Relaxed structures: P6/mmm AlB2(10-11) on I-42m Cu2HgSiTe4(110)

8 cells of AlB2(10-11) on 2 of Cu2HgSiTe4(110), with [10-1-2] along [1-10]; the film is strained by +3.9% and −1.3% in the plane and −1.8% along its normal. The learned potential PET-MAD placed the film on the substrate, for up to three pairs of terminations. DFT then relaxed up to 6 Å on each side of the interface, with the rest of the substrate held and the rest of the film rigid, and the same atoms of each slab alone.

The interface (48 Al, 96 B, 24 Cu, 12 Hg, 12 Si and 48 Te atoms), relaxed in r2SCAN+rVV10:
240
Lattice="5.1226 6.9785 0 -9.5069 6.9785 0 0 0 51.2" pbc="T T F"
Te -0.835 0.96 6.836
Te -3.027 7.938 6.836
Cu -5.234 7.477 7.686
Cu 2.081 7.477 7.686
Te -1.819 4.478 8.802
Te -4.011 11.456 8.802
Si -2.221 6.997 8.957
Si 5.094 6.997 8.957
Te -7.076 7.718 9.254
Te 0.239 7.718 9.254
Hg -4.222 3.498 9.618
Hg -6.414 10.477 9.618
Te -1.231 0.94 11.038
Te -3.423 7.918 11.038
Cu -1.23 3.532 11.13
Cu -3.423 10.51 11.13
Cu -5.764 6.949 11.316
Cu 1.551 6.949 11.316
Te 1.226 4.424 11.473
Te -0.966 11.402 11.473
Hg 0 0 13.424
Si -4.753 3.489 13.424
Si 2.561 3.489 13.424
Te -2.292 4.142 13.424
Hg -2.192 6.979 13.424
Te -6.831 7.924 13.424
Te 0.484 7.924 13.424
Te -4.484 11.121 13.424
Te -6.041 4.435 15.407
Te 1.273 4.435 15.407
Cu -1.096 3.489 15.588
Cu -5.85 6.979 15.588
Cu 1.465 6.979 15.588
Cu -3.288 10.468 15.588
Te -1.288 0.945 15.77
Te -3.48 7.924 15.77
Si 0 0 17.753
Hg -4.753 3.489 17.753
Hg 2.561 3.489 17.753
Te -2.078 4.435 17.753
Si -2.192 6.979 17.753
Te -7.046 7.632 17.753
Te 0.269 7.632 17.753
Te -4.27 11.413 17.753
Te -1.288 0.945 19.736
Te -3.48 7.924 19.736
Cu -1.096 3.489 19.917
Cu -5.85 6.979 19.917
Cu 1.465 6.979 19.917
Cu -3.288 10.468 19.917
Te -6.041 4.435 20.098
Te 1.273 4.435 20.098
Hg 0 0 22.081
Si -4.753 3.489 22.081
Si 2.561 3.489 22.081
Te -2.292 4.142 22.081
Hg -2.192 6.979 22.081
Te -6.831 7.924 22.081
Te 0.484 7.924 22.081
Te -4.484 11.121 22.081
Te -6.041 4.435 24.064
Te 1.273 4.435 24.064
Cu -1.096 3.489 24.245
Cu -5.85 6.979 24.245
Cu 1.465 6.979 24.245
Cu -3.288 10.468 24.245
Te -1.288 0.945 24.427
Te -3.48 7.924 24.427
Si 0 0 26.41
Hg -4.753 3.489 26.41
Hg 2.561 3.489 26.41
Te -2.078 4.435 26.41
Si -2.192 6.979 26.41
Te -7.046 7.632 26.41
Te 0.269 7.632 26.41
Te -4.27 11.413 26.41
Cu -1.027 3.34 28.461
Cu -5.772 6.932 28.481
Te -3.382 7.808 28.533
Cu -3.347 10.352 28.527
Te 1.191 4.55 28.589
Cu 1.507 7.133 28.635
Te 3.98 7.808 28.592
Te -1.019 11.406 28.584
Si -6.91 10.223 30.221
Te -4.696 11.264 30.508
Si -4.792 3.781 30.616
Te -2.234 4.213 30.558
Te -6.743 7.795 30.64
Te 0.378 8.16 30.959
Hg -2.953 7.789 31.621
Hg 0.053 0.232 31.732
Te 1.152 4.03 32.23
Te -1.77 11.528 32.297
Cu -1.119 5.635 32.355
Al -3.078 2.633 32.65
Cu -3.946 10.113 32.656
Al -0.554 9.578 33.749
B 2.082 5.084 33.995
B -4.045 3.987 34.087
B -6.372 5.81 34.05
B -0.514 6.494 34.101
B -8.946 7.383 34.051
B -2.973 8.198 34.098
B -1.727 2.208 34.157
Al 3.337 6.976 34.229
Al -7.451 9.241 34.245
B -5.378 9.941 34.163
Al -2.761 5.957 34.327
Al -5.117 7.693 34.338
Al -0.49 4.175 34.441
Al -3.821 12.041 34.383
B 1.058 6.219 34.642
B -7.391 6.98 34.65
B -0.223 1.771 34.705
B -4.936 5.291 34.692
B -1.389 7.842 34.684
B -3.759 9.598 34.7
B -6.055 11.417 34.676
B -2.617 3.506 34.809
B 0.469 2.733 35.974
B 1.732 7.076 36.023
B -6.752 7.891 36.039
B -0.642 8.823 35.989
B -3.006 10.573 35.99
B -5.393 12.299 36.041
B -1.961 4.454 36.086
B -4.339 6.152 36.072
Al -4.351 3.685 36.244
Al -2.016 1.992 36.306
Al 1.843 4.726 36.266
Al -6.648 5.444 36.251
Al -0.501 6.491 36.304
Al -9.039 7.282 36.327
Al -2.877 8.235 36.341
Al -5.304 9.941 36.349
B -0.414 4.041 36.697
B -2.804 5.795 36.709
B 3.283 6.668 36.667
B -5.209 7.496 36.683
B 0.875 8.39 36.687
B -7.553 9.268 36.679
B -1.484 10.152 36.662
B -3.862 11.893 36.694
B 0.243 4.975 37.976
B -2.137 6.721 37.981
B 3.97 7.585 37.975
B -4.534 8.451 37.963
B 1.572 9.311 37.996
B -6.906 10.195 37.981
B -0.79 11.057 37.98
B -3.163 12.806 37.984
Al 0.319 2.591 38.29
Al -2.055 4.323 38.304
Al -4.441 6.053 38.295
Al 1.657 6.939 38.295
Al -6.829 7.801 38.297
Al -0.715 8.696 38.299
Al -3.077 10.438 38.296
Al -5.467 12.181 38.312
B -1.979 1.963 38.617
B -4.356 3.708 38.617
B 1.771 4.58 38.617
B -6.732 5.453 38.617
B -0.606 6.325 38.617
B -9.109 7.197 38.617
B -2.983 8.07 38.617
B -5.359 9.814 38.617
B -1.322 2.857 39.942
B -3.698 4.601 39.942
B 2.428 5.474 39.942
B -6.075 6.346 39.942
B 0.051 7.218 39.942
B -8.452 8.091 39.942
B -2.325 8.963 39.942
B -4.702 10.707 39.942
Al 0.125 4.827 40.278
Al -2.252 6.572 40.278
Al 3.874 7.444 40.278
Al -4.629 8.316 40.278
Al 1.498 9.189 40.278
Al -7.006 10.061 40.278
Al -0.879 10.933 40.278
Al -3.256 12.678 40.278
B 0.205 2.444 40.617
B -2.172 4.189 40.617
B -4.549 5.933 40.617
B 1.578 6.806 40.617
B -6.925 7.678 40.617
B -0.799 8.55 40.617
B -3.176 10.295 40.617
B -5.553 12.04 40.617
B 0.89 3.373 41.925
B -1.487 5.117 41.925
B -3.864 6.862 41.925
B 2.263 7.734 41.925
B -6.24 8.607 41.925
B -0.114 9.479 41.925
B -2.491 11.224 41.925
B -4.867 12.968 41.925
Al -1.445 2.689 42.217
Al -3.822 4.434 42.217
Al 2.305 5.306 42.217
Al -6.198 6.179 42.217
Al -0.072 7.051 42.217
Al -8.575 7.923 42.217
Al -2.449 8.796 42.217
Al -4.825 10.54 42.217
B 0.042 4.709 42.57
B -2.335 6.454 42.57
B 3.791 7.326 42.57
B -4.712 8.199 42.57
B 1.415 9.071 42.57
B -7.088 9.943 42.57
B -0.962 10.816 42.57
B -3.339 12.56 42.57
B -0.664 1.255 43.926
B -3.041 2.999 43.926
B -5.418 4.744 43.926
B 0.708 5.616 43.926
B -7.795 6.489 43.926
B -1.668 7.361 43.926
B -4.045 9.106 43.926
B -6.422 10.85 43.926
Al 0.718 3.152 44.251
Al -1.659 4.896 44.251
Al -4.035 6.641 44.251
Al 2.091 7.513 44.251
Al -6.412 8.386 44.251
Al -0.286 9.258 44.251
Al -2.663 11.003 44.251
Al -5.039 12.747 44.251
B -1.464 2.661 44.408
B -3.841 4.406 44.408
B 2.285 5.278 44.408
B -6.218 6.15 44.408
B -0.091 7.023 44.408
B -8.595 7.895 44.408
B -2.468 8.767 44.408
B -4.845 10.512 44.408

The strained slab of P6/mmm AlB2(10-11) alone (48 Al and 96 B atoms), relaxed in r2SCAN+rVV10:
144
Lattice="5.1226 6.9785 0 -9.5069 6.9785 0 0 0 24" pbc="T T F"
B -1.889 2.076 6.886
B -4.266 3.821 6.886
B 1.861 4.693 6.886
B -6.642 5.565 6.886
B -0.516 6.437 6.886
B -9.019 7.31 6.886
B -2.893 8.182 6.886
B -5.269 9.927 6.886
Al -0.328 4.202 6.968
Al -2.705 5.947 6.968
Al 3.422 6.819 6.968
Al -5.081 7.692 6.968
Al 1.045 8.564 6.968
Al -7.458 9.436 6.968
Al -1.332 10.309 6.968
Al -3.708 12.053 6.968
B -0.326 1.714 7.405
B -2.702 3.459 7.405
B -5.079 5.204 7.405
B 1.047 6.076 7.405
B -7.456 6.948 7.405
B -1.329 7.821 7.405
B -3.706 9.565 7.405
B -6.083 11.31 7.405
B 0.368 2.658 8.722
B -2.009 4.403 8.722
B -4.386 6.147 8.722
B 1.741 7.02 8.722
B -6.763 7.892 8.722
B -0.636 8.764 8.722
B -3.013 10.509 8.722
B -5.39 12.254 8.722
Al -1.91 2.047 9.066
Al -4.287 3.792 9.066
Al 1.84 4.664 9.066
Al -6.663 5.537 9.066
Al -0.537 6.409 9.066
Al -9.04 7.281 9.066
Al -2.914 8.153 9.066
Al -5.29 9.898 9.066
B -0.477 3.999 9.379
B -2.854 5.743 9.379
B 3.273 6.616 9.379
B -5.23 7.488 9.379
B 0.896 8.36 9.379
B -7.607 9.233 9.379
B -1.481 10.105 9.379
B -3.858 11.85 9.379
B 0.202 4.925 10.679
B -2.174 6.669 10.679
B 3.952 7.542 10.679
B -4.551 8.414 10.679
B 1.575 9.286 10.679
B -6.928 10.159 10.679
B -0.801 11.031 10.679
B -3.178 12.776 10.679
Al 0.283 2.543 10.999
Al -2.094 4.288 10.999
Al -4.47 6.033 10.999
Al 1.656 6.905 10.999
Al -6.847 7.777 10.999
Al -0.721 8.649 10.999
Al -3.098 10.394 10.999
Al -5.474 12.139 10.999
B -2.001 1.923 11.332
B -4.378 3.667 11.332
B 1.748 4.54 11.332
B -6.755 5.412 11.332
B -0.628 6.284 11.332
B -9.132 7.157 11.332
B -3.005 8.029 11.332
B -5.382 9.774 11.332
B -1.344 2.816 12.657
B -3.721 4.561 12.657
B 2.406 5.433 12.657
B -6.098 6.305 12.657
B 0.029 7.177 12.657
B -8.474 8.05 12.657
B -2.348 8.922 12.657
B -4.725 10.667 12.657
Al 0.102 4.786 12.993
Al -2.275 6.531 12.993
Al 3.852 7.403 12.993
Al -4.651 8.275 12.993
Al 1.475 9.148 12.993
Al -7.028 10.02 12.993
Al -0.902 10.893 12.993
Al -3.278 12.637 12.993
B 0.182 2.403 13.332
B -2.194 4.148 13.332
B -4.571 5.893 13.332
B 1.555 6.765 13.332
B -6.948 7.637 13.332
B -0.821 8.51 13.332
B -3.198 10.254 13.332
B -5.575 11.999 13.332
B 0.867 3.332 14.64
B -1.509 5.077 14.64
B -3.886 6.821 14.64
B 2.24 7.694 14.64
B -6.263 8.566 14.64
B -0.137 9.438 14.64
B -2.513 11.183 14.64
B -4.89 12.927 14.64
Al -1.467 2.648 14.932
Al -3.844 4.393 14.932
Al 2.282 5.265 14.932
Al -6.221 6.138 14.932
Al -0.094 7.01 14.932
Al -8.598 7.882 14.932
Al -2.471 8.755 14.932
Al -4.848 10.499 14.932
B 0.019 4.669 15.285
B -2.358 6.413 15.285
B 3.769 7.285 15.285
B -4.734 8.158 15.285
B 1.392 9.03 15.285
B -7.111 9.902 15.285
B -0.985 10.775 15.285
B -3.361 12.519 15.285
B -0.687 1.214 16.641
B -3.064 2.959 16.641
B -5.44 4.703 16.641
B 0.686 5.576 16.641
B -7.817 6.448 16.641
B -1.691 7.32 16.641
B -4.067 9.065 16.641
B -6.444 10.809 16.641
Al 0.696 3.111 16.966
Al -1.681 4.856 16.966
Al -4.058 6.6 16.966
Al 2.069 7.473 16.966
Al -6.435 8.345 16.966
Al -0.308 9.217 16.966
Al -2.685 10.962 16.966
Al -5.062 12.707 16.966
B -1.487 2.62 17.123
B -3.864 4.365 17.123
B 2.263 5.237 17.123
B -6.24 6.11 17.123
B -0.114 6.982 17.123
B -8.617 7.854 17.123
B -2.491 8.726 17.123
B -4.867 10.471 17.123
